Relaxed structures: Pm-3m MgPd(100) on I4/mcm Co2B(101)

6 cells of MgPd(100) on 4 of Co2B(101), with [010] along [10-1]; the film is strained by +4.2% and +3.3% in the plane and −4.2% along its normal. The learned potential PET-MAD placed the film on the substrate, for up to three pairs of terminations. DFT then relaxed up to 6 Å on each side of the interface, with the rest of the substrate held and the rest of the film rigid, and the same atoms of each slab alone.

The interface (28 B, 56 Co, 24 Mg and 24 Pd atoms), relaxed in r2SCAN+rVV10:
132
Lattice="5.1771 3.9182 0 -5.9308 7.8363 0 0 0 35.84" pbc="T T F"
Co -1.991 3.618 6.897
Co 2.08 3.618 6.897
Co -4.956 7.536 6.897
Co -0.885 7.536 6.897
B 2.011 1.522 7.159
B -0.954 5.44 7.159
B 3.117 5.44 7.159
B 0.151 9.358 7.159
Co -0.025 2.024 7.421
Co -2.99 5.943 7.421
Co 1.081 5.943 7.421
Co -1.884 9.861 7.421
Co -0.025 4.101 8.503
Co 4.047 4.101 8.503
Co -2.99 8.019 8.503
Co 1.081 8.019 8.503
B 0.905 0.685 8.765
B -2.06 4.603 8.765
B 2.011 4.603 8.765
B -0.955 8.521 8.765
Co 1.942 2.508 9.027
Co -1.024 6.426 9.027
Co 3.047 6.426 9.027
Co 0.082 10.344 9.027
Co -0.131 1.944 10.109
Co -3.097 5.862 10.109
Co 0.974 5.862 10.109
Co -1.991 9.78 10.109
B 0.905 3.766 10.371
B 4.976 3.766 10.371
B -2.06 7.684 10.371
B 2.011 7.684 10.371
Co -1.131 4.269 10.633
Co 2.941 4.269 10.633
Co -4.096 8.187 10.633
Co -0.025 8.187 10.633
Co 1.835 2.427 11.715
Co -1.131 6.345 11.715
Co 2.941 6.345 11.715
Co -0.025 10.263 11.715
B -0.201 2.929 11.977
B 3.87 2.929 11.977
B -3.166 6.847 11.977
B 0.905 6.847 11.977
Co -0.27 0.834 12.239
Co -3.236 4.752 12.239
Co 0.836 4.752 12.239
Co -2.13 8.67 12.239
Co -1.235 4.172 13.333
Co 2.828 4.193 13.337
Co -4.206 8.118 13.31
Co -0.13 8.099 13.306
B -1.302 2.103 13.603
B 2.772 2.109 13.561
B -4.267 6.003 13.557
B -0.197 6.007 13.587
Co -2.23 6.509 13.829
Co -1.132 10.439 13.831
Co 0.737 2.592 13.855
Co 1.85 6.506 13.859
Co -0.4 0.752 14.905
Co -3.326 4.662 14.934
Co 0.727 4.657 14.931
Co -2.256 8.598 14.892
B -1.297 5.179 15.175
B -0.218 9.098 15.152
B 1.62 1.266 15.263
B 2.741 5.18 15.266
Co -4.321 6.987 15.402
Co -0.232 7.019 15.449
Co -1.365 3.09 15.524
Co 2.689 3.055 15.475
Co -2.32 6.472 16.459
Co -1.207 10.381 16.507
Co 1.723 6.513 16.639
B -5.315 8.298 16.603
Co 0.65 2.552 16.745
B 1.716 4.407 16.669
B -1.269 8.321 16.681
B -2.379 4.409 16.819
Co -0.408 4.977 17.028
Co -3.286 8.629 17.041
Co 0.69 8.882 16.977
Co 3.726 4.771 17.089
Pd -1.443 3.069 18.429
Pd -0.681 7.263 18.465
Pd -5.239 7.95 18.642
Pd 3.339 2.563 18.667
Pd 1.513 4.817 18.732
Pd -2.94 5.562 18.78
Mg 0.98 2.514 19.894
Mg -2.867 7.939 19.919
Mg -0.281 9.615 19.89
Mg 1.621 7.177 19.979
Mg 3.735 4.701 20.077
Mg -0.772 5.11 20.087
Pd -0.623 7.451 21.512
Pd -5.117 8.067 21.528
Pd -2.575 10.163 21.518
Pd -1.236 2.952 21.575
Pd 1.444 4.841 21.593
Pd -3.157 5.563 21.562
Mg 1.083 2.558 22.997
Mg 1.672 7.174 23.019
Mg -2.861 7.842 23.014
Mg -0.289 9.752 22.998
Mg 3.712 4.548 23.051
Mg -0.885 5.212 23.055
Pd -1.194 2.917 24.536
Pd 1.395 4.876 24.536
Pd -3.17 5.529 24.536
Pd -0.582 7.488 24.536
Pd -5.147 8.141 24.536
Pd -2.559 10.1 24.536
Mg 1.092 2.592 26.03
Mg 3.68 4.551 26.03
Mg -0.885 5.204 26.03
Mg 1.703 7.163 26.03
Mg -2.862 7.816 26.03
Mg -0.273 9.775 26.03
Pd -1.194 2.917 27.581
Pd 1.395 4.876 27.581
Pd -3.17 5.529 27.581
Pd -0.582 7.488 27.581
Pd -5.147 8.141 27.581
Pd -2.559 10.101 27.581
Mg 1.086 2.592 28.972
Mg 3.675 4.551 28.972
Mg -0.891 5.204 28.972
Mg 1.698 7.163 28.972
Mg -2.868 7.816 28.972
Mg -0.279 9.775 28.972

The strained slab of Pm-3m MgPd(100) alone (24 Mg and 24 Pd atoms), relaxed in r2SCAN+rVV10:
48
Lattice="5.1771 3.9182 0 -5.9308 7.8363 0 0 0 24" pbc="T T F"
Pd -1.19 2.917 6.881
Pd 1.398 4.875 6.881
Pd -3.167 5.521 6.881
Pd -0.572 7.486 6.88
Pd -5.146 8.142 6.88
Pd -2.556 10.102 6.88
Mg 1.093 2.59 8.132
Mg 3.681 4.549 8.133
Mg -0.884 5.202 8.133
Mg 1.706 7.158 8.136
Mg -2.86 7.812 8.127
Mg -0.272 9.773 8.131
Pd -1.188 2.916 9.713
Pd 1.399 4.875 9.713
Pd -3.166 5.528 9.711
Pd -0.577 7.488 9.711
Pd -5.142 8.141 9.711
Pd -2.554 10.098 9.711
Mg 1.095 2.59 11.19
Mg 3.683 4.548 11.19
Mg -0.884 5.202 11.19
Mg 1.706 7.161 11.191
Mg -2.86 7.814 11.189
Mg -0.272 9.773 11.19
Pd -1.188 2.917 12.689
Pd 1.4 4.876 12.689
Pd -3.165 5.529 12.689
Pd -0.577 7.488 12.689
Pd -5.142 8.141 12.689
Pd -2.554 10.1 12.689
Mg 1.097 2.591 14.184
Mg 3.685 4.551 14.184
Mg -0.88 5.204 14.184
Mg 1.708 7.163 14.184
Mg -2.857 7.816 14.184
Mg -0.268 9.775 14.184
Pd -1.188 2.917 15.734
Pd 1.4 4.876 15.734
Pd -3.165 5.529 15.734
Pd -0.577 7.488 15.734
Pd -5.142 8.141 15.734
Pd -2.554 10.1 15.734
Mg 1.091 2.592 17.125
Mg 3.68 4.551 17.125
Mg -0.886 5.204 17.125
Mg 1.703 7.163 17.125
Mg -2.863 7.816 17.125
Mg -0.274 9.775 17.125

The interface (28 B, 56 Co, 24 Mg and 24 Pd atoms), relaxed in r2SCAN+rVV10:
132
Lattice="5.1771 3.9182 0 -5.9308 7.8363 0 0 0 35.84" pbc="T T F"
Co -1.991 3.618 6.8
Co 2.08 3.618 6.8
Co -4.956 7.536 6.8
Co -0.885 7.536 6.8
B 2.011 1.522 7.062
B -0.954 5.44 7.062
B 3.117 5.44 7.062
B 0.151 9.358 7.062
Co -0.025 2.024 7.324
Co -2.99 5.943 7.324
Co 1.081 5.943 7.324
Co -1.884 9.861 7.324
Co -0.025 4.101 8.406
Co 4.047 4.101 8.406
Co -2.99 8.019 8.406
Co 1.081 8.019 8.406
B 0.905 0.685 8.668
B -2.06 4.603 8.668
B 2.011 4.603 8.668
B -0.955 8.521 8.668
Co 1.942 2.508 8.93
Co -1.024 6.426 8.93
Co 3.047 6.426 8.93
Co 0.082 10.344 8.93
Co -0.131 1.944 10.012
Co -3.097 5.862 10.012
Co 0.974 5.862 10.012
Co -1.991 9.78 10.012
B 0.905 3.766 10.274
B 4.976 3.766 10.274
B -2.06 7.684 10.274
B 2.011 7.684 10.274
Co -1.131 4.269 10.535
Co 2.941 4.269 10.535
Co -4.096 8.187 10.535
Co -0.025 8.187 10.535
Co 1.835 2.427 11.617
Co -1.131 6.345 11.617
Co 2.941 6.345 11.617
Co -0.025 10.263 11.617
B -0.201 2.929 11.879
B 3.87 2.929 11.879
B -3.166 6.847 11.879
B 0.905 6.847 11.879
Co -0.27 0.834 12.141
Co -3.236 4.752 12.141
Co 0.836 4.752 12.141
Co -2.13 8.67 12.141
Co -1.232 4.174 13.213
Co 2.839 4.179 13.248
Co -4.204 8.108 13.243
Co -0.131 8.106 13.212
B -1.288 2.091 13.498
B 2.778 2.11 13.495
B -4.268 6.021 13.484
B -0.191 6.002 13.477
Co -2.228 6.521 13.73
Co 1.856 6.499 13.741
Co 0.754 2.582 13.764
Co -1.117 10.43 13.752
Co -0.371 0.74 14.817
Co 0.753 4.648 14.809
Co -3.334 4.663 14.769
Co -2.257 8.596 14.795
B -1.298 5.171 15.06
B -0.212 9.098 15.129
B 1.646 1.267 15.213
B 2.78 5.168 15.158
Co -0.243 6.991 15.33
Co -1.328 3.091 15.379
Co 2.724 3.073 15.44
Co -4.327 6.986 15.39
Co -2.313 6.468 16.402
Co 1.762 6.499 16.405
B -1.255 8.328 16.486
B 0.588 0.502 16.556
Co 0.633 2.612 16.596
B -2.361 4.438 16.555
B 1.702 4.442 16.626
Co -1.201 10.382 16.578
Co -0.359 4.97 16.88
Co 0.794 8.671 16.888
Co 3.746 4.924 16.967
Co -3.272 8.674 17
Mg 2.906 2.967 18.539
Mg -1.51 3.344 18.525
Mg -3.544 6.354 18.679
Mg -0.998 8.037 18.728
Mg 0.471 0.932 18.81
Mg 1.205 5.569 18.785
Pd -1.164 5.707 20.136
Pd 1.342 7.93 20.135
Pd 0.73 3.264 20.247
Pd 3.41 5.127 20.224
Pd -3.195 8.561 20.204
Pd -0.638 10.371 20.24
Mg 3.034 2.924 21.718
Mg -1.561 3.534 21.675
Mg 1.087 5.566 21.715
Mg -3.465 6.211 21.683
Mg -0.9 8.074 21.699
Mg 0.482 0.938 21.753
Pd 0.752 3.254 23.236
Pd 3.365 5.197 23.249
Pd -1.205 5.822 23.231
Pd 1.385 7.833 23.234
Pd -3.162 8.468 23.244
Pd -0.594 10.396 23.233
Mg 0.469 0.952 24.734
Mg 3.058 2.911 24.734
Mg -1.508 3.564 24.734
Mg 1.08 5.523 24.734
Mg -3.485 6.176 24.734
Mg -0.896 8.135 24.734
Pd 0.777 3.239 26.2
Pd 3.366 5.198 26.2
Pd -1.2 5.851 26.2
Pd 1.389 7.81 26.2
Pd -3.177 8.463 26.2
Pd -0.588 10.422 26.2
Mg 0.469 0.95 27.767
Mg 3.057 2.909 27.767
Mg -1.508 3.562 27.767
Mg 1.08 5.521 27.767
Mg -3.485 6.174 27.767
Mg -0.897 8.133 27.767
Pd 0.774 3.236 29.057
Pd 3.362 5.195 29.057
Pd -1.203 5.848 29.057
Pd 1.385 7.807 29.057
Pd -3.18 8.46 29.057
Pd -0.591 10.419 29.057

The strained slab of Pm-3m MgPd(100) alone (24 Mg and 24 Pd atoms), relaxed in r2SCAN+rVV10:
48
Lattice="5.1771 3.9182 0 -5.9308 7.8363 0 0 0 24" pbc="T T F"
Mg 0.488 0.96 6.876
Mg 3.076 2.919 6.876
Mg -1.489 3.572 6.876
Mg 1.099 5.531 6.876
Mg -3.466 6.184 6.876
Mg -0.878 8.143 6.876
Pd 0.797 3.244 8.27
Pd 3.385 5.204 8.27
Pd -1.18 5.857 8.27
Pd 1.408 7.816 8.27
Pd -3.157 8.469 8.27
Pd -0.569 10.428 8.27
Mg 0.492 0.958 9.822
Mg 3.08 2.917 9.822
Mg -1.485 3.57 9.822
Mg 1.103 5.529 9.822
Mg -3.462 6.182 9.822
Mg -0.874 8.141 9.822
Pd 0.796 3.243 11.313
Pd 3.385 5.202 11.313
Pd -1.181 5.855 11.313
Pd 1.408 7.814 11.313
Pd -3.158 8.467 11.313
Pd -0.569 10.426 11.313
Mg 0.489 0.957 12.801
Mg 3.078 2.916 12.801
Mg -1.488 3.569 12.801
Mg 1.101 5.528 12.801
Mg -3.465 6.181 12.801
Mg -0.876 8.14 12.801
Pd 0.797 3.244 14.267
Pd 3.386 5.203 14.267
Pd -1.179 5.856 14.267
Pd 1.409 7.815 14.267
Pd -3.156 8.468 14.267
Pd -0.568 10.427 14.267
Mg 0.489 0.955 15.834
Mg 3.077 2.914 15.834
Mg -1.488 3.567 15.834
Mg 1.101 5.526 15.834
Mg -3.465 6.179 15.834
Mg -0.876 8.138 15.834
Pd 0.794 3.241 17.124
Pd 3.383 5.2 17.124
Pd -1.183 5.853 17.124
Pd 1.406 7.812 17.124
Pd -3.16 8.465 17.124
Pd -0.571 10.424 17.124
